Relaxed surfaces of KSi3P3 (Pbam)

Miller indices refer to the conventional cell with roughly a = 9.8 Å, b = 18.5 Å, c = 3.5 Å. A slab's termination, or an adsorbate's site, needn't be the most stable one. Unless it was free, the lattice is the bulk crystal's, which may come from another functional.

A (120) slab (8 K, 24 P and 24 Si atoms), relaxed in r2SCAN+rVV10 with the first 18 atoms held:
56
Lattice="3.5233 0 0 0 27.1411 0 0 0 28.1697" pbc="T T F"
P 0 15.72 11.628
P 0 8.632 11.946
P 1.762 0.881 12.64
P 1.762 5.323 12.691
K 0 25.174 12.715
Si 1.762 7.613 12.937
P 1.762 19.332 13.107
Si 0 20.766 13.097
K 0 12.547 13.613
K 0 3.067 14.557
Si 0 21.989 15.073
P 1.762 23.424 15.062
Si 1.762 8.001 15.232
P 1.762 10.291 15.479
P 1.762 14.733 15.53
K 0 17.581 15.454
P 0 6.982 16.223
P 0 27.035 16.542
Si 0 14.767 8.302
P 1.762 16.218 8.253
K 0 24.172 8.273
Si 1.762 0.815 8.463
P 1.762 3.104 8.652
P 1.762 7.687 8.76
K 0 10.487 8.959
P 0 27.034 9.506
P 0 19.883 9.763
Si 0 7.3 10.039
Si 0 3.246 10.064
Si 0 13.743 10.408
Si 1.762 16.616 10.503
P 1.762 23.118 10.655
Si 1.762 18.927 10.828
P 1.762 12.468 10.877
Si 0 21.801 11.004
Si 0 5.274 11.231
Si 0 1.309 11.365
Si 0 14.305 16.805
Si 0 10.34 16.939
Si 0 20.954 17.166
P 1.762 3.146 17.292
Si 1.762 23.828 17.342
P 1.762 19.637 17.515
Si 1.762 26.139 17.666
Si 0 1.871 17.761
Si 0 8.315 18.13
Si 0 12.368 18.106
P 0 22.872 18.407
P 0 15.721 18.664
K 0 5.128 19.211
P 1.762 7.927 19.41
P 1.762 12.51 19.518
Si 1.762 14.799 19.707
Si 0 0.847 19.868
K 0 18.583 19.897
P 1.762 26.538 19.917

A (110) slab (8 K, 24 P and 24 Si atoms), relaxed in r2SCAN+rVV10 with the first 36 atoms held:
56
Lattice="3.5233 0 0 0 21.1314 0 0 0 35.1145" pbc="T T F"
Si 0 18.934 12.348
P 1.762 2.395 12.443
Si 0 16.648 12.83
K 0 13.187 13.125
K 0 5.117 13.285
Si 0 1.657 13.581
P 1.762 15.91 13.968
Si 0 20.502 14.063
Si 0 9.415 14.337
P 1.762 10.777 14.787
P 1.762 20.1 15.44
P 0 2.342 15.796
P 1.762 6.365 15.911
Si 0 7.721 15.948
Si 1.762 1.059 16.408
K 0 17.365 16.484
Si 1.762 10.389 17.058
P 0 13.723 17.346
P 0 9.158 17.768
Si 1.762 12.492 18.057
K 0 5.516 18.631
Si 1.762 0.69 18.706
Si 0 15.16 19.167
P 1.762 16.516 19.204
P 0 20.539 19.318
P 1.762 2.781 19.674
P 1.762 12.104 20.327
Si 0 13.466 20.777
Si 0 2.379 21.052
P 1.762 6.972 21.147
Si 0 0.092 21.534
K 0 17.764 21.829
K 0 9.694 21.989
Si 0 6.234 22.285
P 1.762 20.486 22.672
Si 0 3.947 22.767
P 0 9.241 8.593
K 0 13.63 8.573
Si 1.762 8.005 9.238
Si 1.762 17.243 9.974
Si 0 10.586 10.465
P 1.762 11.946 10.541
P 0 15.998 10.606
P 1.762 19.305 10.97
P 1.762 7.574 11.521
Si 0 8.891 12.061
Si 0 13.99 23.054
P 1.762 15.307 23.593
P 1.762 3.577 24.145
P 0 6.883 24.509
P 1.762 10.935 24.573
Si 0 12.295 24.65
Si 1.762 5.638 25.141
Si 1.762 14.876 25.877
K 0 9.251 26.541
P 0 13.64 26.522

A (210) slab (12 K, 36 P and 36 Si atoms), relaxed in r2SCAN+rVV10 with the first 56 atoms held:
84
Lattice="3.5233 0 0 0 38.6786 0 0 0 34.0062" pbc="T T F"
P 1.762 33.515 12.362
K 0 9.764 12.535
P 0 6.022 12.556
Si 1.762 4.662 12.971
K 0 27.039 13.078
P 0 15.871 13.24
Si 0 23.09 13.41
Si 1.762 14.483 13.547
Si 0 30.477 13.568
Si 0 32.814 13.613
P 1.762 24.316 14.155
P 1.762 19.765 14.257
P 1.762 29.502 14.511
Si 0 21.078 14.598
Si 0 7.012 14.653
P 1.762 37.267 14.74
P 1.762 8.325 14.994
P 1.762 3.774 15.096
Si 0 33.955 15.637
Si 1.762 13.607 15.704
Si 0 36.291 15.682
Si 0 4.999 15.841
P 0 12.219 16.011
K 0 1.051 16.173
Si 1.762 23.428 16.28
K 0 18.326 16.716
P 0 22.068 16.695
P 1.762 33.254 16.889
P 1.762 15.425 17.117
P 0 26.611 17.311
K 0 30.354 17.291
Si 1.762 25.251 17.726
K 0 8.95 17.833
P 0 36.46 17.995
Si 0 5.001 18.165
Si 0 12.388 18.324
Si 1.762 35.073 18.303
Si 0 14.724 18.369
P 1.762 6.227 18.91
P 1.762 1.676 19.012
P 1.762 11.412 19.266
Si 0 2.989 19.353
Si 0 27.601 19.408
P 1.762 19.177 19.495
P 1.762 28.914 19.75
P 1.762 24.363 19.851
Si 0 15.866 20.393
Si 0 18.202 20.438
Si 1.762 34.196 20.459
Si 0 25.589 20.597
P 0 32.808 20.766
K 0 21.64 20.928
Si 1.762 5.338 21.035
K 0 0.236 21.471
P 0 3.979 21.45
P 1.762 15.165 21.644
P 0 24.229 7.78
Si 1.762 22.879 8.126
K 0 28.505 8.733
Si 0 25.12 9.906
P 1.762 16.796 10.025
P 1.762 21.944 10.252
P 1.762 26.427 10.286
Si 0 13.415 10.771
Si 0 15.796 10.901
Si 1.762 31.723 10.933
Si 0 23.106 11.074
P 0 30.361 11.251
K 0 19.191 11.448
P 1.762 12.717 12.068
P 1.762 35.962 21.938
K 0 29.488 22.558
P 0 18.318 22.755
Si 0 25.573 22.932
Si 1.762 16.956 23.073
Si 0 32.883 23.106
Si 0 35.265 23.235
P 1.762 22.252 23.72
P 1.762 26.735 23.754
P 1.762 31.883 23.981
Si 0 23.559 24.1
K 0 20.174 25.273
Si 1.762 25.8 25.881
P 0 24.45 26.226
